Relaxed structures: Fm-3m InTe(111) on P6/mmm YSi2(10-11)

8 cells of InTe(111) on 6 of YSi2(10-11), with [12-3] along [11-2-3]; the film is strained by +0.1% and −2.7% in the plane and +1.6% along its normal. The learned potential PET-MAD placed the film on the substrate, for up to three pairs of terminations. DFT then relaxed up to 6 Å on each side of the interface, with the rest of the substrate held and the rest of the film rigid, and the same atoms of each slab alone.

The interface (32 In, 60 Si, 32 Te and 30 Y atoms), relaxed in r2SCAN+rVV10:
154
Lattice="-4.0667 10.622 0 -10.1667 -5.311 0 0 0 40.32" pbc="T T F"
Si -8.133 -1.769 6.958
Si -4.066 -1.769 6.958
Si -10.167 3.542 6.958
Si -6.1 3.542 6.958
Si -2.033 3.542 6.958
Si -4.066 8.853 6.958
Y -10.173 -3.919 7.668
Y -12.206 1.392 7.668
Y -8.14 1.392 7.668
Y -4.073 1.392 7.668
Y -10.173 6.703 7.668
Y -6.106 6.703 7.668
Si -10.165 -0.86 7.777
Si -6.098 -0.86 7.777
Si -2.032 -0.86 7.777
Si -12.198 4.451 7.777
Si -8.132 4.451 7.777
Si -4.065 4.451 7.777
Si -10.166 0.495 9.732
Si -6.099 0.495 9.732
Si -2.033 0.495 9.732
Si -12.199 5.806 9.732
Si -8.133 5.806 9.732
Si -4.066 5.806 9.732
Y -8.131 -1.721 10.144
Y -4.064 -1.721 10.144
Y -10.164 3.59 10.144
Y -6.097 3.59 10.144
Y -2.031 3.59 10.144
Y -4.064 8.901 10.144
Si -10.164 -3.994 10.58
Si -12.197 1.317 10.58
Si -8.13 1.317 10.58
Si -4.064 1.317 10.58
Si -10.164 6.628 10.58
Si -6.097 6.628 10.58
Si -10.167 -2.405 12.317
Si -6.1 -2.405 12.317
Si -12.2 2.906 12.317
Si -8.133 2.906 12.317
Si -4.067 2.906 12.317
Si -6.1 8.217 12.317
Y -10.167 0.64 12.757
Y -6.1 0.64 12.757
Y -2.033 0.64 12.757
Y -12.2 5.951 12.757
Y -8.133 5.951 12.757
Y -4.067 5.951 12.757
Si -8.133 -1.626 13.196
Si -4.067 -1.626 13.196
Si -10.167 3.685 13.196
Si -6.1 3.685 13.196
Si -2.033 3.685 13.196
Si -4.067 8.996 13.196
Si -8.153 -0.055 14.942
Si -4.073 -0.046 14.942
Si -10.158 5.242 14.98
Si -6.142 5.229 14.972
Si -2.074 5.239 14.955
Si -4.051 10.57 14.953
Y -6.119 8.283 15.343
Y -10.164 -2.34 15.38
Y -6.097 -2.331 15.373
Y -12.234 2.982 15.365
Y -8.169 2.994 15.396
Y -4.085 2.979 15.394
Si -10.203 0.746 15.798
Si -2.019 0.734 15.837
Si -6.113 0.753 15.821
Si -4.111 6.051 15.815
Si -12.175 6.065 15.85
Si -8.142 6.077 15.874
Si -8.108 -3.106 17.732
Si -10.201 2.164 17.671
Si -6.14 2.181 17.707
Si -2.043 2.193 17.713
Si -4.062 7.478 17.681
Si -8.083 7.519 17.752
Y -8.162 -0.058 17.855
Y -4.066 -0.055 17.871
Y -6.115 5.234 17.944
Y -2.064 5.245 17.883
Y -14.201 5.259 17.895
Y -10.146 5.263 17.972
Si -10.177 -2.24 18.621
Si -6.083 -2.184 18.588
Si -12.208 3.039 18.597
Si -6.039 8.399 18.634
Si -8.193 3 18.669
Si -4.101 3.014 18.666
In -9.747 -4.218 20.833
In -8.157 -0.221 20.932
In -3.888 0.492 20.9
In -10.739 3.239 20.926
In -6.568 3.858 20.91
In -2.298 4.456 20.904
In -9.518 6.862 20.863
In -5.109 7.734 21.077
Te -7.784 -2.733 22.494
Te -6.203 1.391 22.539
Te -1.911 2.004 22.502
Te -7.567 8.519 22.527
Te -10.46 0.72 22.588
Te -13.214 3.935 22.619
Te -4.586 5.309 22.693
Te -8.849 4.6 22.814
In -10.078 -1.769 24.526
In -5.785 -1.12 24.516
In -1.458 -0.473 24.503
In -8.552 2.195 24.596
In -4.222 2.861 24.58
In -11.375 5.531 24.57
In -7.033 6.243 24.601
In -2.699 6.886 24.555
Te -9.642 -4.221 26.41
Te -8.117 -0.237 26.41
Te -3.796 0.426 26.41
Te -10.912 3.082 26.41
Te -6.592 3.746 26.41
Te -2.271 4.41 26.41
Te -9.387 7.065 26.41
Te -5.067 7.729 26.41
In -7.693 -2.672 28.229
In -10.489 0.648 28.229
In -6.168 1.312 28.229
In -1.847 1.976 28.229
In -13.285 3.967 28.229
In -8.964 4.631 28.229
In -4.643 5.295 28.229
In -7.439 8.614 28.229
Te -10.047 -1.801 29.915
Te -5.726 -1.137 29.915
Te -1.405 -0.473 29.915
Te -8.522 2.183 29.915
Te -4.201 2.846 29.915
Te -11.318 5.502 29.915
Te -6.997 6.166 29.915
Te -2.676 6.83 29.915
In -9.7 -4.192 32.02
In -8.175 -0.208 32.02
In -3.854 0.455 32.02
In -10.971 3.111 32.02
In -6.65 3.775 32.02
In -2.329 4.439 32.02
In -9.446 7.094 32.02
In -5.125 7.758 32.02
Te -7.731 -2.657 33.43
Te -10.527 0.662 33.43
Te -6.206 1.326 33.43
Te -1.886 1.99 33.43
Te -13.323 3.981 33.43
Te -9.002 4.645 33.43
Te -4.681 5.309 33.43
Te -7.477 8.629 33.43

The strained slab of Fm-3m InTe(111) alone (32 In and 32 Te atoms), relaxed in r2SCAN+rVV10:
64
Lattice="-4.0667 10.622 0 -10.1667 -5.311 0 0 0 25.92" pbc="T T F"
In -9.706 -4.191 6.687
In -8.18 -0.208 6.686
In -3.86 0.456 6.687
In -10.976 3.112 6.686
In -6.657 3.775 6.686
In -2.335 4.44 6.686
In -9.452 7.094 6.687
In -5.13 7.758 6.687
Te -7.735 -2.66 8.565
Te -10.531 0.66 8.565
Te -6.21 1.323 8.566
Te -1.889 1.987 8.565
Te -13.327 3.979 8.565
Te -9.006 4.643 8.566
Te -4.685 5.307 8.565
Te -7.481 8.626 8.565
In -10.098 -1.781 10.406
In -5.777 -1.117 10.406
In -1.456 -0.453 10.406
In -8.573 2.202 10.407
In -4.252 2.866 10.406
In -11.369 5.522 10.406
In -7.048 6.186 10.406
In -2.727 6.85 10.406
Te -9.658 -4.227 12.273
Te -8.133 -0.244 12.273
Te -3.812 0.42 12.273
Te -10.929 3.076 12.273
Te -6.608 3.74 12.273
Te -2.287 4.403 12.273
Te -9.404 7.059 12.273
Te -5.083 7.723 12.273
In -7.709 -2.678 14.091
In -10.505 0.641 14.091
In -6.184 1.305 14.091
In -1.864 1.969 14.091
In -13.301 3.961 14.091
In -8.98 4.625 14.091
In -4.659 5.289 14.091
In -7.455 8.608 14.091
Te -10.063 -1.807 15.777
Te -5.742 -1.143 15.777
Te -1.421 -0.479 15.777
Te -8.538 2.176 15.777
Te -4.217 2.84 15.777
Te -11.334 5.496 15.777
Te -7.013 6.159 15.777
Te -2.692 6.823 15.777
In -9.716 -4.198 17.882
In -8.191 -0.215 17.882
In -3.87 0.449 17.882
In -10.987 3.105 17.882
In -6.666 3.768 17.882
In -2.345 4.432 17.882
In -9.462 7.088 17.882
In -5.141 7.752 17.882
Te -7.748 -2.664 19.292
Te -10.544 0.656 19.292
Te -6.223 1.319 19.292
Te -1.902 1.983 19.292
Te -13.339 3.975 19.292
Te -9.019 4.639 19.292
Te -4.698 5.303 19.292
Te -7.494 8.622 19.292

The interface (32 In, 60 Si, 32 Te and 30 Y atoms), relaxed in r2SCAN+rVV10:
154
Lattice="-4.0667 10.622 0 -10.1667 -5.311 0 0 0 40.32" pbc="T T F"
Si -8.133 -1.769 6.79
Si -4.066 -1.769 6.79
Si -10.167 3.542 6.79
Si -6.1 3.542 6.79
Si -2.033 3.542 6.79
Si -4.066 8.853 6.79
Y -10.173 -3.919 7.5
Y -12.206 1.392 7.5
Y -8.14 1.392 7.5
Y -4.073 1.392 7.5
Y -10.173 6.703 7.5
Y -6.106 6.703 7.5
Si -10.165 -0.86 7.608
Si -6.098 -0.86 7.608
Si -2.032 -0.86 7.608
Si -12.198 4.451 7.608
Si -8.132 4.451 7.608
Si -4.065 4.451 7.608
Si -10.166 0.495 9.564
Si -6.099 0.495 9.564
Si -2.033 0.495 9.564
Si -12.199 5.806 9.564
Si -8.133 5.806 9.564
Si -4.066 5.806 9.564
Y -8.131 -1.721 9.976
Y -4.064 -1.721 9.976
Y -10.164 3.59 9.976
Y -6.097 3.59 9.976
Y -2.031 3.59 9.976
Y -4.064 8.901 9.976
Si -10.164 -3.994 10.412
Si -12.197 1.317 10.412
Si -8.13 1.317 10.412
Si -4.064 1.317 10.412
Si -10.164 6.628 10.412
Si -6.097 6.628 10.412
Si -10.167 -2.405 12.149
Si -6.1 -2.405 12.149
Si -12.2 2.906 12.149
Si -8.133 2.906 12.149
Si -4.067 2.906 12.149
Si -6.1 8.217 12.149
Y -10.167 0.64 12.588
Y -6.1 0.64 12.588
Y -2.033 0.64 12.588
Y -12.2 5.951 12.588
Y -8.133 5.951 12.588
Y -4.067 5.951 12.588
Si -8.133 -1.626 13.027
Si -4.067 -1.626 13.027
Si -10.167 3.685 13.027
Si -6.1 3.685 13.027
Si -2.033 3.685 13.027
Si -4.067 8.996 13.027
Si -8.16 -0.062 14.786
Si -4.07 -0.046 14.782
Si -10.13 5.24 14.812
Si -6.121 5.221 14.823
Si -2.079 5.228 14.797
Si -14.201 5.258 14.79
Y -12.226 2.956 15.148
Y -6.11 8.274 15.148
Y -10.147 -2.347 15.178
Y -6.075 -2.346 15.167
Y -8.162 2.961 15.185
Y -4.085 2.973 15.19
Si -10.206 0.711 15.666
Si -6.118 0.699 15.688
Si -2.01 0.7 15.678
Si -12.145 6.018 15.7
Si -8.11 6.032 15.743
Si -4.096 6.037 15.692
Si -8.054 -3.079 17.524
Si -10.155 2.185 17.487
Si -6.115 2.192 17.506
Si -2.01 2.206 17.508
Si -3.996 7.535 17.51
Si -8.029 7.571 17.546
Y -8.15 -0.042 17.802
Y -4.034 -0.005 17.803
Y -14.149 5.298 17.797
Y -2.044 5.254 17.793
Y -10.088 5.274 17.857
Y -6.05 5.282 17.891
Si -10.134 -2.263 18.393
Si -4.066 3.02 18.406
Si -6.026 -2.201 18.474
Si -8.13 3.009 18.481
Si -12.142 3.058 18.474
Si -6.01 8.46 18.451
Te -9.642 6.868 20.701
Te -9.823 -4.419 20.79
Te -6.665 3.739 20.788
Te -2.336 4.36 20.807
Te -5.292 7.509 20.839
Te -8.213 -0.34 20.864
Te -3.927 0.252 20.863
Te -11.018 3.015 20.903
In -7.839 -2.834 22.407
In -10.557 0.502 22.442
In -6.252 1.198 22.403
In -1.952 1.831 22.399
In -7.598 8.457 22.448
In -13.426 3.845 22.469
In -9.004 4.545 22.545
In -4.662 5.108 22.528
Te -10.173 -1.937 24.282
Te -5.88 -1.266 24.298
Te -1.574 -0.582 24.341
Te -8.656 2.091 24.293
Te -4.321 2.704 24.301
Te -11.483 5.424 24.346
Te -2.815 6.763 24.321
Te -7.13 6.106 24.36
In -9.724 -4.352 26.114
In -8.199 -0.369 26.114
In -3.878 0.295 26.114
In -10.995 2.95 26.114
In -6.674 3.614 26.114
In -2.353 4.278 26.114
In -9.47 6.934 26.114
In -5.149 7.598 26.114
Te -7.775 -2.803 27.932
Te -10.571 0.516 27.932
Te -6.25 1.18 27.932
Te -1.93 1.844 27.932
Te -13.367 3.836 27.932
Te -9.046 4.499 27.932
Te -4.725 5.163 27.932
Te -7.521 8.483 27.932
In -10.13 -1.933 29.783
In -5.81 -1.269 29.783
In -1.489 -0.605 29.783
In -8.605 2.05 29.783
In -4.285 2.714 29.783
In -11.401 5.37 29.783
In -7.08 6.034 29.783
In -2.759 6.698 29.783
Te -9.703 -4.372 31.599
Te -8.178 -0.389 31.599
Te -3.857 0.275 31.599
Te -10.974 2.93 31.599
Te -6.653 3.594 31.599
Te -2.332 4.258 31.599
Te -9.449 6.913 31.599
Te -5.128 7.577 31.599
In -7.727 -2.838 33.579
In -10.523 0.482 33.579
In -6.202 1.145 33.579
In -1.881 1.809 33.579
In -13.319 3.801 33.579
In -8.998 4.465 33.579
In -4.677 5.129 33.579
In -7.473 8.448 33.579

The strained slab of Fm-3m InTe(111) alone (32 In and 32 Te atoms), relaxed in r2SCAN+rVV10:
64
Lattice="-4.0667 10.622 0 -10.1667 -5.311 0 0 0 25.92" pbc="T T F"
Te -9.607 -4.436 6.635
Te -8.082 -0.453 6.635
Te -3.761 0.211 6.635
Te -10.877 2.866 6.636
Te -6.558 3.53 6.636
Te -2.236 4.194 6.635
Te -9.352 6.849 6.636
Te -5.032 7.514 6.635
In -7.627 -2.904 8.053
In -10.423 0.416 8.054
In -6.102 1.079 8.053
In -1.781 1.743 8.054
In -13.219 3.735 8.053
In -8.898 4.399 8.054
In -4.577 5.063 8.053
In -7.373 8.382 8.054
Te -10.204 -1.9 10.162
Te -5.883 -1.236 10.162
Te -1.562 -0.572 10.163
Te -8.679 2.084 10.163
Te -4.358 2.747 10.162
Te -11.475 5.403 10.162
Te -7.154 6.067 10.162
Te -2.833 6.731 10.162
In -9.749 -4.354 11.839
In -8.224 -0.371 11.839
In -3.904 0.293 11.839
In -11.02 2.949 11.839
In -6.699 3.613 11.839
In -2.379 4.276 11.839
In -9.495 6.932 11.839
In -5.174 7.596 11.839
Te -7.801 -2.805 13.657
Te -10.597 0.515 13.657
Te -6.276 1.178 13.657
Te -1.955 1.842 13.657
Te -13.392 3.834 13.657
Te -9.072 4.498 13.657
Te -4.751 5.162 13.657
Te -7.547 8.481 13.657
In -10.156 -1.934 15.508
In -5.835 -1.271 15.508
In -1.514 -0.607 15.508
In -8.631 2.049 15.508
In -4.31 2.713 15.508
In -11.427 5.368 15.508
In -7.106 6.032 15.508
In -2.785 6.696 15.508
Te -9.728 -4.374 17.323
Te -8.203 -0.391 17.323
Te -3.882 0.273 17.323
Te -10.999 2.929 17.323
Te -6.678 3.592 17.323
Te -2.357 4.256 17.323
Te -9.474 6.912 17.323
Te -5.153 7.576 17.323
In -7.752 -2.84 19.304
In -10.548 0.48 19.304
In -6.227 1.144 19.304
In -1.907 1.808 19.304
In -13.344 3.799 19.304
In -9.023 4.463 19.304
In -4.702 5.127 19.304
In -7.498 8.446 19.304
